Relaxed point defects in GaAs (F-43m)

Each is one defect in a periodic cell, named by the atoms that it adds and removes. Nearby atoms may have rearranged, and its site needn't be the most stable one. Unless it was free, the lattice is the bulk crystal's, which may come from another functional.

Zn in place of one Ga atom (As64Ga63Zn, charge -1), relaxed in r2SCAN:
128
Lattice="-11.333 0 11.333 0 11.333 11.333 -11.333 11.333 0" pbc="T T T"
Zn -11.332 11.33 0.002
As -4.249 4.25 4.248
As -7.085 7.086 4.246
As -9.917 9.917 4.235
As -12.751 12.751 4.238
Ga -5.667 5.668 5.664
Ga -8.507 8.508 5.66
Ga -11.333 11.333 5.651
Ga -14.16 14.162 5.661
As -7.084 4.25 7.082
As -9.917 7.081 7.08
As -4.248 7.085 7.083
As -12.747 9.919 7.08
As -7.08 9.918 7.08
As -9.919 12.748 7.08
As -15.585 12.75 7.081
As -12.749 15.587 7.081
Ga -8.505 5.663 8.505
Ga -11.334 8.497 8.497
Ga -5.661 8.507 8.505
Ga -14.168 11.331 8.497
Ga -8.498 11.335 8.497
Ga -17.003 14.163 8.505
Ga -11.331 14.169 8.497
Ga -14.159 17.007 8.506
As -9.915 4.24 9.915
As -12.747 7.081 9.918
As -7.08 7.082 9.917
As -15.585 9.918 9.917
As -9.916 9.916 9.916
As -4.238 9.917 9.918
As -7.081 12.748 9.919
As -18.426 12.751 9.914
As -12.75 12.751 9.916
As -15.584 15.587 9.917
As -9.918 15.587 9.918
As -12.749 18.431 9.918
Ga -11.333 5.651 11.333
Ga -14.168 8.498 11.331
Ga -8.498 8.497 11.335
Ga -17.014 11.333 11.332
Ga -11.333 11.333 11.333
Ga -5.653 11.333 11.334
Ga -14.169 14.169 11.335
Ga -8.498 14.168 11.332
Ga -17 16.999 11.342
Ga -11.333 17.014 11.333
Ga -19.844 14.154 11.358
Ga -14.155 19.845 11.363
As -15.585 7.082 12.749
As -9.919 7.08 12.748
As -18.43 9.918 12.748
As -7.081 9.918 12.748
As -21.262 12.742 12.735
As -15.586 12.748 12.747
As -18.415 15.584 12.749
As -12.748 15.587 12.748
As -7.082 15.587 12.749
As -9.918 18.432 12.748
As -12.743 21.261 12.741
As -12.75 4.239 12.751
As -12.75 9.917 12.751
As -9.916 12.75 12.751
As -4.239 12.75 12.751
As -15.587 18.413 12.751
Ga -14.16 5.663 14.16
Ga -17.005 8.509 14.159
Ga -11.331 8.498 14.169
Ga -14.168 11.335 14.169
Ga -8.498 11.33 14.169
Ga -19.847 11.364 14.151
Ga -22.639 14.152 14.152
Ga -17.002 14.167 14.168
Ga -11.336 14.168 14.169
Ga -5.663 14.16 14.159
Ga -19.832 16.997 14.168
Ga -14.168 17.001 14.169
Ga -8.509 17.006 14.158
Ga -16.998 19.831 14.169
Ga -11.364 19.846 14.152
Ga -14.155 22.638 14.154
As -12.749 7.083 15.586
As -15.585 9.918 15.586
As -9.918 9.918 15.587
As -18.415 12.749 15.584
As -12.747 12.748 15.587
As -7.082 12.749 15.585
As -21.251 15.584 15.583
As -15.583 15.582 15.584
As -9.918 15.586 15.585
As -18.416 18.415 15.583
As -12.749 18.413 15.586
As -15.585 21.249 15.586
Ga -14.159 8.508 17.005
Ga -16.999 11.344 17
Ga -11.333 11.333 17.015
Ga -19.832 14.167 16.997
Ga -14.167 14.167 17.004
Ga -8.507 14.161 17.003
Ga -22.656 17 16.999
Ga -17 16.998 17.001
Ga -11.343 16.998 17.001
Ga -19.831 19.83 17.002
Ga -14.167 19.83 16.998
Ga -17 22.658 17
As -12.748 9.918 18.43
As -15.583 12.748 18.416
As -9.915 12.75 18.429
As -18.416 15.58 18.417
As -12.748 15.583 18.417
As -21.25 18.414 18.414
As -15.581 18.416 18.418
As -18.413 21.25 18.414
Ga -14.152 11.361 19.848
Ga -16.996 14.166 19.832
Ga -11.36 14.151 19.848
Ga -19.83 17.002 19.831
Ga -14.167 16.995 19.833
Ga -22.637 19.846 19.846
Ga -17.002 19.83 19.831
Ga -19.844 22.639 19.845
As -12.737 12.739 21.264
As -15.582 15.583 21.252
As -18.413 18.414 21.25
As -21.257 21.262 21.257
Ga -14.152 14.151 22.639
Ga -19.846 19.847 22.635
Ga -16.999 16.999 22.657

One As vacancy (As26Ga27, atomic moments summing to 0.5 μB), relaxed in r2SCAN:
53
Lattice="-8.4997 0 8.4997 0 8.4997 8.4997 -8.4997 8.4997 0" pbc="T T T"
As -4.251 4.25 4.242
As -7.11 7.081 4.218
As -9.915 9.893 4.218
Ga -2.798 2.854 5.633
Ga -5.648 5.703 5.63
Ga -8.512 8.488 5.653
As -7.111 4.284 7.068
As -9.926 7.072 7.071
As -4.249 7.106 7.082
As -12.722 9.886 7.072
As -7.093 9.911 7.063
As -9.898 12.755 7.083
Ga -5.481 3.023 8.319
Ga -8.526 5.678 8.524
Ga -2.781 5.723 8.472
Ga -11.321 8.473 8.523
Ga -5.676 8.517 8.501
Ga -8.487 11.329 8.502
Ga -16.722 8.728 8.929
As -9.939 4.248 9.911
As -12.754 7.062 9.909
As -7.088 7.091 9.917
As -9.91 9.913 9.917
As -4.247 9.915 9.919
As -7.086 12.755 9.92
As -12.72 12.784 9.955
As -9.882 15.618 9.968
Ga -8.476 2.685 11.13
Ga -14.354 8.505 11.101
Ga -11.327 5.674 11.338
Ga -8.495 8.506 11.345
Ga -5.676 11.326 11.325
Ga -5.713 5.66 11.356
Ga -11.347 11.285 11.351
Ga -8.538 14.118 11.364
Ga -11.376 16.971 11.36
As -12.837 9.868 12.67
As -15.632 12.688 12.691
As -9.911 7.091 12.761
As -7.082 9.918 12.769
As -9.941 12.697 12.784
As -12.792 15.562 12.781
Ga -14.183 11.321 14.115
Ga -11.321 8.518 14.169
Ga -8.524 11.285 14.209
Ga -11.359 14.138 14.176
Ga -16.982 14.185 14.175
Ga -14.211 16.973 14.203
As -12.777 12.714 15.568
As -9.822 9.859 15.713
As -15.63 15.658 15.695
Ga -11.325 11.326 16.973
Ga -14.166 14.166 16.969

One Ga vacancy (As27Ga26, charge -1), relaxed in r2SCAN:
53
Lattice="-8.4997 0 8.4997 0 8.4997 8.4997 -8.4997 8.4997 0" pbc="T T T"
As -4.253 4.248 4.232
As -7.089 7.08 4.225
As -9.917 9.916 4.225
Ga -2.83 2.829 5.638
Ga -5.676 5.667 5.638
Ga -8.503 8.499 5.644
As -7.1 4.233 7.058
As -9.922 7.077 7.078
As -4.243 7.094 7.06
As -12.764 9.901 7.06
As -7.083 9.92 7.079
As -9.906 12.764 7.058
Ga -5.691 2.809 8.47
Ga -8.505 5.646 8.493
Ga -2.814 5.688 8.469
Ga -11.351 8.494 8.493
Ga -5.654 8.502 8.493
Ga -8.501 11.351 8.493
As -9.927 4.223 9.904
As -12.771 7.07 9.904
As -7.091 7.085 9.914
As -15.619 9.88 9.869
As -9.914 9.911 9.915
As -4.234 9.927 9.904
As -12.753 12.748 9.92
As -7.079 12.773 9.904
As -9.885 15.616 9.869
Ga -11.324 5.67 11.3
Ga -5.67 5.669 11.334
Ga -14.176 8.538 11.295
Ga -16.949 11.327 11.297
Ga -11.336 11.328 11.334
Ga -5.682 11.326 11.3
Ga -8.557 14.168 11.297
Ga -11.328 16.959 11.294
Ga -8.503 8.498 11.353
As -9.922 7.076 12.775
As -12.729 9.911 12.779
As -7.085 9.921 12.775
As -9.92 12.724 12.779
As -15.585 12.772 12.779
As -12.775 15.585 12.778
Ga -11.241 8.577 14.225
Ga -8.595 11.234 14.225
Ga -14.143 11.356 14.161
Ga -11.361 14.141 14.162
Ga -16.911 14.262 14.224
Ga -14.263 16.918 14.223
As -12.752 12.748 15.63
As -9.701 9.693 15.8
As -15.803 15.802 15.798
Ga -11.25 11.246 16.879
Ga -14.254 14.25 16.879

One Ga vacancy (As27Ga26, charge +1), relaxed in r2SCAN:
53
Lattice="-8.4997 0 8.4997 0 8.4997 8.4997 -8.4997 8.4997 0" pbc="T T T"
Ga -2.749 2.84 0.095
Ga -5.658 5.746 0.09
Ga -2.815 0.013 2.825
Ga -8.487 5.685 2.829
Ga -6.066 8.957 2.896
As -4.255 4.249 4.228
As -9.854 9.854 4.245
As -7.151 7.152 4.252
Ga -2.803 2.814 5.586
Ga -0.06 5.591 5.58
Ga -5.687 5.703 5.585
Ga -2.901 8.44 5.582
Ga -11.328 5.673 5.734
Ga -8.553 8.456 5.768
As -7.136 4.291 7.054
As -4.298 7.084 7.052
As -12.72 9.861 7.056
As -7.081 9.92 7.096
As -9.92 12.699 7.054
As -9.947 7.057 7.199
Ga -5.416 3.088 8.219
Ga -2.851 5.65 8.392
Ga -5.674 8.507 8.509
As -16.9 8.583 8.497
Ga -8.494 11.326 8.509
Ga -8.529 5.616 8.599
Ga -11.388 8.475 8.601
As -9.92 15.577 9.821
As -7.076 7.078 9.927
As -9.922 9.925 9.927
As -4.241 9.912 9.918
As -7.089 12.76 9.918
As -12.73 12.774 9.951
As -9.739 4.076 10.056
As -12.923 7.261 10.055
Ga -11.347 5.649 11.275
Ga -8.505 8.495 11.318
Ga -5.665 11.335 11.316
Ga -5.673 5.692 11.366
Ga -16.522 10.916 11.389
Ga -11.308 11.332 11.362
As -9.933 7.065 12.702
As -7.086 9.913 12.723
As -12.775 9.992 12.777
As -15.511 12.721 12.78
As -9.923 12.783 12.767
As -12.714 15.576 12.763
Ga -5.697 8.498 14.135
Ga -8.494 11.305 14.139
Ga -14.109 11.391 14.276
As -9.96 9.85 15.534
As -15.646 15.524 15.524
As -12.707 12.785 15.701

One Ga vacancy (As27Ga26, atomic moments summing to 0.6 μB), relaxed in r2SCAN:
53
Lattice="-8.4997 0 8.4997 0 8.4997 8.4997 -8.4997 8.4997 0" pbc="T T T"
Ga -5.664 2.838 2.828
Ga -8.475 5.685 2.861
Ga -11.312 8.529 2.857
As -4.249 4.257 4.229
As -7.114 7.164 4.233
As -9.833 9.9 4.216
Ga -2.804 2.81 5.585
Ga -0.039 5.599 5.58
Ga -5.692 5.702 5.588
Ga -2.889 8.459 5.587
Ga -11.331 5.669 5.74
Ga -8.551 8.463 5.724
As -7.125 4.287 7.083
As -4.291 7.086 7.055
As -12.728 9.875 7.088
As -7.084 9.917 7.081
As -9.916 12.706 7.053
As -9.936 7.068 7.182
Ga -5.446 3.066 8.292
Ga -2.838 5.661 8.403
Ga -5.679 8.508 8.507
Ga -8.493 11.321 8.506
Ga -11.257 2.855 8.592
Ga -8.547 5.616 8.603
Ga -14.148 5.74 8.586
Ga -11.388 8.457 8.603
As -16.878 8.61 8.575
As -7.076 7.075 9.932
As -9.923 9.921 9.932
As -4.242 9.911 9.923
As -7.092 12.759 9.923
As -9.917 15.584 9.857
As -12.713 12.788 9.975
As -9.769 4.095 10.068
As -12.907 7.231 10.064
Ga -11.35 5.651 11.226
Ga -14.562 8.934 11.219
Ga -16.529 10.924 11.181
Ga -8.511 8.486 11.333
Ga -11.313 11.316 11.389
Ga -14.183 14.186 11.394
As -9.944 7.053 12.706
As -7.087 9.911 12.74
As -15.549 12.698 12.748
As -12.793 9.95 12.751
As -9.915 12.771 12.787
As -12.722 15.586 12.783
Ga -5.7 8.502 14.174
Ga -8.488 11.3 14.177
Ga -14.119 11.381 14.227
As -9.951 9.851 15.568
As -15.651 15.535 15.556
As -12.727 12.769 15.682

Ga in place of one As atom (As63Ga65), loosely relaxed in r2SCAN:
128
Lattice="-11.3329 0 11.3329 0 11.3329 11.3329 -11.3329 11.3329 0" pbc="T T T"
Ga -11.33 8.515 2.825
Ga -5.666 8.48 2.837
Ga -14.121 11.341 2.8
As -4.246 4.24 4.243
As -12.673 12.77 4.18
As -7.083 7.064 4.257
As -9.894 9.888 4.266
Ga -2.801 2.841 5.637
Ga -11.312 11.335 5.642
Ga -5.656 0.002 5.654
Ga -5.665 5.654 5.669
Ga -0.006 5.686 5.684
Ga -8.497 8.484 5.678
Ga -2.84 8.499 5.667
Ga -5.664 11.334 5.68
As -7.098 4.235 7.085
As -9.93 7.077 7.082
As -4.256 7.072 7.087
As -12.751 9.933 7.064
As -7.083 9.909 7.09
As -9.912 12.75 7.081
As -15.581 12.752 7.078
As -12.746 15.574 7.087
Ga -5.693 2.836 8.518
Ga -8.504 5.679 8.487
Ga -2.844 5.655 8.502
Ga -11.339 8.515 8.486
Ga -5.667 8.5 8.504
Ga -0.009 8.473 8.482
Ga -14.17 11.333 8.499
Ga -8.495 11.335 8.501
Ga -11.327 14.16 8.505
Ga -8.491 16.993 8.501
As -9.968 4.275 9.889
As -12.768 7.11 9.899
As -7.09 7.076 9.921
As -15.602 9.929 9.914
As -9.917 9.919 9.913
As -4.244 9.908 9.915
As -12.754 12.748 9.917
As -7.076 12.751 9.916
As -15.597 15.569 9.929
As -9.914 15.582 9.917
As -12.759 18.4 9.913
As -18.484 12.734 9.976
Ga -8.526 2.975 11.323
Ga -11.367 5.7 11.325
Ga -5.661 5.68 11.335
Ga -19.828 8.502 11.331
Ga -14.186 8.508 11.33
Ga -8.502 8.506 11.335
Ga -11.334 11.333 11.334
Ga -5.654 11.335 11.327
Ga -22.605 11.35 11.296
Ga -14.173 14.153 11.343
Ga -8.496 14.164 11.329
Ga -11.332 16.998 11.333
Ga -14.162 19.827 11.333
Ga -17.027 11.315 11.365
As -12.766 4.273 12.741
As -15.585 7.078 12.747
As -9.921 7.086 12.748
As -12.757 9.916 12.745
As -7.074 9.921 12.743
As -9.917 12.751 12.747
As -4.236 12.752 12.741
As -12.754 15.58 12.745
As -7.079 15.581 12.742
As -9.916 18.414 12.747
As -12.737 21.241 12.712
As -18.414 9.885 12.782
Ga -21.284 12.645 12.793
As -15.595 12.739 12.755
As -18.414 15.596 12.783
As -15.583 18.414 12.753
Ga -11.225 2.959 14.093
Ga -14.175 5.678 14.164
Ga -8.491 5.703 14.189
Ga -11.342 8.5 14.165
Ga -5.646 8.518 14.162
Ga -19.851 11.344 14.157
Ga -14.179 11.319 14.171
Ga -8.499 11.33 14.158
Ga -17.014 14.136 14.188
Ga -11.341 14.161 14.163
Ga -5.661 14.161 14.153
Ga -14.17 16.994 14.164
Ga -8.499 16.996 14.158
As -12.756 7.081 15.586
As -15.594 9.905 15.59
As -9.919 9.916 15.577
As -18.413 12.715 15.604
As -12.759 12.743 15.577
As -7.079 12.747 15.573
As -21.226 15.623 15.621
As -15.59 15.577 15.575
As -9.92 15.579 15.574
As -18.397 18.445 15.589
As -12.748 18.418 15.569
As -15.553 21.273 15.568
Ga -8.498 8.51 17.002
Ga -11.347 11.321 16.996
Ga -19.814 14.156 17.001
Ga -14.178 14.159 16.993
Ga -8.51 14.154 16.988
Ga -16.997 16.999 16.995
Ga -11.342 16.996 16.988
Ga -14.161 19.835 16.987
As -12.76 9.907 18.419
As -15.589 12.746 18.415
As -9.926 12.74 18.408
As -18.408 15.583 18.417
As -12.761 15.584 18.403
As -21.238 18.409 18.413
As -15.582 18.422 18.407
As -18.407 21.26 18.415
Ga -14.177 11.34 19.822
Ga -8.524 11.314 19.833
Ga -11.368 14.143 19.817
Ga -16.992 14.167 19.833
Ga -14.173 17 19.826
Ga -17.002 19.828 19.83
As -12.76 12.715 21.231
As -21.265 21.199 21.216
As -15.574 15.578 21.25
As -18.413 18.411 21.25
Ga -14.145 14.153 22.649
Ga -16.993 16.994 22.659

Ga in place of one As atom (As63Ga65, charge -1, atomic moments summing to 0.6 μB), loosely relaxed in r2SCAN:
128
Lattice="-11.3329 0 11.3329 0 11.3329 11.3329 -11.3329 11.3329 0" pbc="T T T"
Ga -5.661 5.663 -0.001
Ga -5.661 2.83 2.832
Ga -8.501 5.672 2.834
Ga -11.335 8.521 2.836
Ga -5.665 8.491 2.828
Ga -14.133 11.335 2.822
As -12.715 12.772 4.223
As -4.247 4.248 4.253
As -7.081 7.079 4.259
As -9.894 9.905 4.261
Ga -11.324 11.332 5.647
Ga -5.668 5.661 5.672
Ga -14.162 8.502 5.664
Ga -8.511 8.494 5.673
Ga -2.835 8.503 5.67
Ga -16.993 11.331 5.663
Ga -14.154 14.161 5.658
Ga -11.326 17.008 5.68
As -7.09 4.245 7.092
As -9.922 7.081 7.089
As -4.255 7.08 7.091
As -12.748 9.925 7.078
As -7.083 9.912 7.085
As -15.584 12.748 7.087
As -9.917 12.749 7.083
As -12.752 15.58 7.087
Ga -14.165 5.665 8.499
Ga -8.511 5.672 8.499
Ga -16.998 8.498 8.5
Ga -11.337 8.506 8.497
Ga -5.67 8.505 8.509
Ga -14.167 11.33 8.502
Ga -8.498 11.333 8.499
Ga -17.015 14.16 8.515
Ga -11.331 14.163 8.502
Ga -14.172 16.993 8.508
Ga -11.326 19.821 8.496
As -9.929 4.264 9.907
As -12.755 7.094 9.911
As -7.087 7.078 9.921
As -15.59 9.923 9.918
As -9.917 9.917 9.92
As -4.247 9.915 9.92
As -18.448 12.75 9.947
As -12.752 12.75 9.921
As -7.08 12.749 9.92
As -15.594 15.575 9.927
As -9.915 15.582 9.921
As -12.755 18.411 9.918
Ga -14.143 2.825 11.331
Ga -11.347 5.673 11.331
Ga -19.828 8.513 11.335
Ga -14.171 8.505 11.331
Ga -8.502 8.498 11.339
Ga -17.021 11.321 11.349
Ga -11.334 11.333 11.337
Ga -5.659 11.334 11.337
Ga -22.604 11.366 11.348
Ga -14.174 14.159 11.343
Ga -8.496 14.166 11.336
Ga -17 17.005 11.345
Ga -11.332 17.003 11.338
Ga -14.166 19.83 11.345
Ga -8.547 2.876 11.366
As -15.58 7.083 12.749
As -12.748 21.243 12.725
As -12.758 4.268 12.758
As -9.918 7.081 12.752
As -18.409 9.901 12.777
As -12.752 9.918 12.754
As -7.081 9.917 12.752
Ga -21.266 12.704 12.768
As -15.594 12.746 12.754
As -4.24 12.75 12.752
As -9.916 12.751 12.753
As -18.413 15.592 12.759
As -12.752 15.582 12.751
As -7.082 15.583 12.755
As -15.586 18.415 12.756
As -9.917 18.422 12.752
Ga -11.256 2.882 14.112
Ga -19.868 11.366 14.13
Ga -14.172 5.672 14.159
Ga -11.334 8.496 14.168
Ga -14.175 11.331 14.17
Ga -8.497 11.333 14.168
Ga -17.02 14.152 14.182
Ga -11.336 14.167 14.169
Ga -19.825 17.007 14.179
Ga -14.169 16.999 14.171
Ga -16.988 19.842 14.17
As -12.753 7.081 15.588
As -15.589 9.913 15.589
As -9.916 9.917 15.583
As -18.414 12.719 15.595
As -12.753 12.748 15.584
As -7.081 12.751 15.584
As -21.246 15.609 15.606
As -15.588 15.58 15.58
As -9.916 15.583 15.584
As -18.404 18.428 15.586
As -12.748 18.417 15.58
As -15.567 21.261 15.578
Ga -16.998 11.347 17.009
Ga -11.335 11.332 17.003
Ga -19.823 14.158 16.99
Ga -14.171 14.17 17.001
Ga -8.504 14.161 17.003
Ga -16.997 16.998 17.002
Ga -11.337 17 17
Ga -19.825 19.837 17
As -12.751 9.914 18.421
As -9.918 12.748 18.421
As -15.582 12.75 18.419
As -18.414 15.58 18.418
As -12.748 15.58 18.416
As -21.241 18.417 18.416
As -15.579 18.419 18.414
As -18.411 21.256 18.417
Ga -14.17 11.348 19.832
Ga -16.993 14.17 19.836
Ga -11.349 14.154 19.845
Ga -19.826 16.998 19.836
Ga -19.841 22.655 19.844
As -12.754 12.722 21.245
As -21.263 21.226 21.232
As -15.573 15.58 21.256
As -18.412 18.416 21.253

One interstitial Ga atom (As27Ga28, charge -1), loosely relaxed in r2SCAN:
55
Lattice="-8.4997 0 8.4997 0 8.4997 8.4997 -8.4997 8.4997 0" pbc="T T T"
Ga -2.806 0.043 2.849
Ga -5.715 8.474 2.847
Ga -0.09 2.808 2.854
Ga -8.431 5.71 2.855
As -4.265 4.263 4.246
As -7.075 7.097 4.285
As -9.949 9.924 4.285
Ga -5.668 0.03 5.678
Ga -8.478 2.861 5.678
Ga -2.861 2.85 5.682
Ga -5.664 5.676 5.687
Ga -0.044 5.657 5.674
Ga -8.511 8.512 5.677
Ga -2.856 8.489 5.683
Ga -11.233 5.774 5.757
Ga -5.781 11.238 5.757
As -7.075 4.254 7.103
As -4.242 7.077 7.112
As -12.784 9.949 7.105
As -9.953 12.771 7.101
As -9.87 7.158 7.172
As -7.159 9.871 7.173
Ga -8.488 5.655 8.525
Ga -11.369 8.549 8.526
Ga -5.659 8.48 8.527
Ga -14.207 11.33 8.539
Ga -2.834 11.327 8.494
Ga -8.542 11.372 8.527
Ga -11.319 14.193 8.542
As -9.939 4.256 9.904
As -12.773 7.101 9.905
As -7.1 7.09 9.938
As -15.626 9.915 9.934
As -9.942 9.949 9.941
As -4.251 9.919 9.91
As -12.769 12.766 9.865
As -7.083 12.767 9.902
As -9.894 15.604 9.934
Ga -11.352 5.682 11.314
Ga -8.521 8.518 11.347
Ga -5.674 11.341 11.315
Ga -5.724 5.703 11.356
Ga -11.32 11.334 11.371
As -9.939 7.091 12.75
As -7.088 9.931 12.749
As -12.809 9.835 12.76
As -15.703 12.697 12.756
Ga -12.774 12.773 12.776
As -9.815 12.821 12.758
As -12.714 15.68 12.757
As -9.918 9.924 15.565
As -12.759 12.758 15.605
As -15.604 15.593 15.56
Ga -8.509 8.509 16.996
Ga -14.187 14.19 16.988

One interstitial Ga atom (As27Ga28, atomic moments summing to 0.6 μB), relaxed in r2SCAN:
55
Lattice="-8.4997 0 8.4997 0 8.4997 8.4997 -8.4997 8.4997 0" pbc="T T T"
Ga -0.024 0.027 0.02
Ga -2.845 2.846 0.025
Ga -5.705 5.709 0.023
Ga -5.691 2.861 2.842
Ga -2.858 5.694 2.842
Ga -2.833 0.062 2.855
Ga -0.067 2.832 2.858
Ga -8.481 5.721 2.857
Ga -5.716 8.491 2.855
As -4.275 4.278 4.263
As -7.096 7.104 4.284
As -9.953 9.948 4.284
Ga -5.692 0.045 5.698
Ga -8.504 2.864 5.698
Ga -2.866 2.865 5.69
Ga -5.683 5.69 5.692
Ga -0.042 5.689 5.696
Ga -8.525 8.525 5.671
Ga -2.855 8.509 5.701
Ga -11.262 5.79 5.773
Ga -5.786 11.257 5.778
As -7.093 4.271 7.111
As -4.265 7.098 7.114
As -12.782 9.956 7.112
As -9.955 12.783 7.109
As -9.88 7.166 7.168
As -7.17 9.884 7.17
Ga -5.711 2.842 8.532
Ga -8.509 5.667 8.53
Ga -2.835 5.711 8.532
Ga -11.379 8.545 8.527
Ga -5.67 8.507 8.53
Ga -8.541 11.386 8.529
As -9.943 4.273 9.931
As -12.774 7.112 9.929
As -7.122 7.118 9.927
As -15.621 9.932 9.946
As -9.926 9.933 9.924
As -4.275 9.942 9.93
As -12.772 12.775 9.885
As -7.106 12.78 9.929
As -9.926 15.622 9.946
Ga -5.739 5.742 11.33
Ga -11.304 11.311 11.33
Ga -8.524 8.526 11.368
As -9.943 7.107 12.765
As -12.801 9.868 12.773
As -7.106 9.946 12.764
As -15.679 12.74 12.774
Ga -12.776 12.77 12.801
As -9.865 12.811 12.773
As -12.746 15.681 12.773
As -9.934 9.941 15.596
As -12.775 12.776 15.639
As -15.613 15.614 15.593
